Relaxed structures: amorphous Zr79Ti21 oxide

A learned potential made each cell by melting and quenching, and DFT then relaxed it at 0 K.

A cell of the glass, with its volume free (O66Ti7Zr26), relaxed in r2SCAN+rVV10:
99
Lattice="10.5973 0 0 0 10.5973 0 0 0 10.5973" pbc="T T T"
O 5.974 0.046 0.088
Zr 3.51 5.89 0.162
O 0.55 9.538 0.179
O 7.562 1.98 0.404
O 1.568 3.232 0.449
Zr 5.824 3.466 0.401
Zr 0.529 7.53 0.404
O 4.332 2.105 0.632
Zr 7.859 10.213 0.567
O 9.544 3.702 0.731
Zr 5.126 8.922 0.856
O 1.67 5.845 1.069
Ti 8.027 7.086 1.129
O 9.721 6.116 1.188
Zr 2.545 1.695 1.409
O 9.146 8.626 1.443
O 4.606 4.854 1.527
O 9.256 0.725 1.585
O 3.603 7.725 1.67
Zr 0.563 4.364 1.895
O 6.915 3.798 2.109
O 6.745 6.644 2.249
O 6.779 9.414 2.254
O 4.34 10.212 2.423
O 1.733 0.071 2.479
Zr 8.417 2.452 2.485
O 0.962 8.111 2.469
Zr 10.395 10.038 2.656
O 2.03 3.162 2.822
Zr 2.918 8.927 3.106
Zr 5.767 5.195 3.342
O 9.723 3.751 3.366
O 6.94 1.359 3.618
O 0.995 5.443 3.726
O 9.931 1.018 3.939
O 4.509 3.418 3.893
O 3.863 5.911 3.925
Zr 5.932 10.063 3.941
Ti 0.436 7.3 4.061
O 9.289 6.445 4.184
O 10.131 8.933 4.413
O 4.462 8.699 4.531
Zr 2.605 4.289 4.565
Ti 5.781 2.481 4.7
O 7.043 3.908 4.67
O 2.03 7.874 4.796
O 4.721 0.857 5.027
O 6.245 6.562 4.992
Ti 9.994 4.777 5.06
O 1.924 2.493 5.377
O 7.297 9.347 5.394
O 1.689 10.438 5.435
Zr 7.999 7.265 5.606
Zr 0.074 1.49 5.72
Zr 4.123 6.981 5.674
O 9.517 3.121 5.889
O 0.952 4.927 6.107
O 3.792 4.865 6.238
Zr 3.107 1.047 6.304
Ti 0.629 9.084 6.268
O 8.736 5.424 6.351
O 10.517 7.374 6.388
O 5.748 2.798 6.519
Zr 7.646 3.689 6.797
O 9.9 10.312 6.751
O 2.62 7.117 7.1
Zr 7.729 10.068 7.349
O 5.037 7.652 7.45
O 8.062 1.631 7.471
O 6.412 5.203 7.533
O 1.158 1.405 7.569
O 7.778 7.924 7.605
O 3.597 10.3 7.677
Zr 4.634 4.06 7.933
Zr 0.949 6.208 7.866
O 3.48 2.307 7.997
O 1.273 9.131 8.013
O 6.053 10.463 8.128
Zr 3.397 8.451 8.531
O 8.327 3.82 8.838
O 0.219 4.475 8.796
Zr 6.427 6.831 8.82
Zr 1.587 2.928 9.013
O 2.818 4.698 8.972
Zr 0.384 0.034 9.133
O 5.814 2.585 9.123
Zr 4.624 0.808 9.264
Ti 8.431 2.039 9.284
O 10.115 6.774 9.344
O 8.75 10.434 9.3
O 10.213 1.951 9.447
O 2.086 7.228 9.63
O 5.206 5.018 9.706
O 4.719 7.414 9.943
O 2.05 1.078 10.031
Ti 9.372 4.988 9.999
O 3.739 9.723 10.178
O 7.691 5.835 10.255
O 7.06 8.247 10.495

A cell of the glass, with its volume free (O66Ti7Zr26), relaxed in r2SCAN+rVV10:
99
Lattice="10.6016 0 0 0 10.6016 0 0 0 10.6016" pbc="T T T"
O 6.42 2.619 0.21
O 6.411 10.248 0.265
O 1.331 0.338 0.391
Ti 5.612 6.727 0.38
Zr 4.537 3.691 0.648
O 9.037 4.508 0.644
O 9.787 9.856 0.583
O 1.719 8.031 0.804
Zr 8.035 8.967 0.792
O 8.561 1.579 0.935
O 0.287 2.693 0.944
O 6.089 5.059 0.884
O 0.855 5.619 0.885
O 3.956 1.685 1.128
O 6.787 7.463 1.559
O 4.312 7.308 1.733
Zr 6.557 1.25 1.787
Zr 9.773 6.252 1.798
Zr 0.822 9.597 1.925
O 3.126 4.167 2.121
Zr 9.276 3.09 2.186
Zr 2.498 6.218 2.17
O 9.584 8.17 2.37
O 5.439 3.082 2.477
O 7.58 10.009 2.514
O 2.32 0.318 3.061
O 8.846 5.08 3.131
Zr 3.549 2.285 3.18
O 1.761 8.253 3.235
O 7.738 2.219 3.259
O 0.849 5.451 3.361
O 10.197 10.529 3.477
Zr 5.451 7.159 3.553
O 5.311 1.049 3.662
O 10.225 2.886 3.943
O 6.347 5.301 3.937
O 3.601 6.207 3.921
Zr 8.76 9.116 4.129
O 7.288 7.711 4.246
Zr 6.353 3.253 4.436
O 4.538 8.979 4.379
Zr 2.546 9.554 4.53
O 2.104 2.91 4.564
Ti 0.775 4.242 4.721
O 4.411 3.589 4.796
O 9.757 7.353 4.891
Zr 8.116 5.922 4.994
Zr 10.132 1.194 5.132
O 7.459 10.287 5.33
Zr 5.472 10.547 5.358
O 3.594 0.569 5.734
Zr 3.823 5.324 5.745
O 1.227 0.322 5.765
O 7.714 4.037 5.755
O 1.804 5.561 5.842
O 5.31 6.768 5.765
O 9.985 5.103 5.902
O 1.54 8.339 5.95
Ti 0.417 6.895 6.138
O 9.682 9.736 6.052
O 5.906 1.946 6.318
O 0.459 2.808 6.38
O 8.803 1.589 6.593
Zr 2.386 1.98 6.578
O 7.78 6.749 6.982
Zr 9.24 3.554 7.211
O 3.313 3.68 7.181
O 5.778 9.392 7.31
Zr 8.119 10.263 7.376
Zr 0.758 9.707 7.482
Zr 5.924 7.298 7.632
O 10.296 7.605 7.739
O 4.101 6.151 7.803
Ti 5.896 2.272 8.111
O 1.79 0.907 8.234
O 7.46 3.293 8.265
O 2.103 8.646 8.465
O 6.927 0.76 8.613
O 9.818 10.497 8.572
O 4.516 1.078 8.708
Ti 3.26 4.753 8.743
O 1.544 5.309 8.744
Ti 8.805 7.014 8.739
O 9.273 5.128 8.761
O 7.786 8.691 8.878
O 10.101 2.712 8.997
O 5.081 3.814 9.136
O 6.808 6.191 9.332
Ti 5.495 10.06 9.285
O 5.167 8.053 9.535
Zr 2.888 1.133 10.05
O 2.597 3.274 9.974
Zr 7.389 4.316 9.98
Zr 3.032 7.962 9.96
Zr 0.432 4.224 10.061
O 3.794 9.883 10.233
Zr 10.091 1.096 10.315
O 3.71 5.836 10.47
O 9.073 7.167 10.591
